Relaxed surfaces of PbTeO3 (I4mm)

Miller indices refer to the conventional cell with roughly a = 4.1 Å, c = 10.7 Å. A slab's termination, or an adsorbate's site, needn't be the most stable one. Unless it was free, the lattice is the bulk crystal's, which may come from another functional.

A (100) slab (27 O, 9 Pb and 9 Te atoms), relaxed in r2SCAN+rVV10 with the first 15 atoms held:
45
Lattice="4.1541 0 0 0 11.0826 0 0 0 31.0362" pbc="T T F"
O 2.077 0.041 13.441
O 0 3.968 13.441
Pb 2.077 5.501 13.441
Te 2.077 9.21 13.441
O 0 9.509 13.441
Te 0 3.668 15.518
O 2.077 3.968 15.518
O 0 5.582 15.518
O 2.077 9.509 15.518
Pb 0 11.042 15.518
O 2.077 0.041 17.595
O 0 3.968 17.595
Pb 2.077 5.501 17.595
Te 2.077 9.21 17.595
O 0 9.509 17.595
O 2.077 0.254 7.464
Te 0 5.477 7.943
Pb 0 1.489 8.003
O 2.077 5.617 8.226
O 0 7.07 8.925
Te 2.077 10.293 9.088
O 0 4.041 9.2
O 0 10.592 9.152
O 2.077 0.859 10.016
Pb 2.077 6.914 10.287
Te 0 3.83 11.361
O 2.077 9.47 11.405
O 0 5.708 11.469
O 2.077 4.074 11.566
Pb 0 0.19 11.742
Pb 0 0.19 19.294
O 2.077 4.074 19.471
O 0 5.708 19.567
O 2.077 9.47 19.631
Te 0 3.83 19.676
Pb 2.077 6.914 20.75
O 2.077 0.859 21.02
O 0 4.041 21.836
Te 2.077 10.293 21.948
O 0 10.592 21.884
O 0 7.07 22.112
O 2.077 5.617 22.81
Pb 0 1.489 23.033
Te 0 5.477 23.093
O 2.077 0.254 23.573
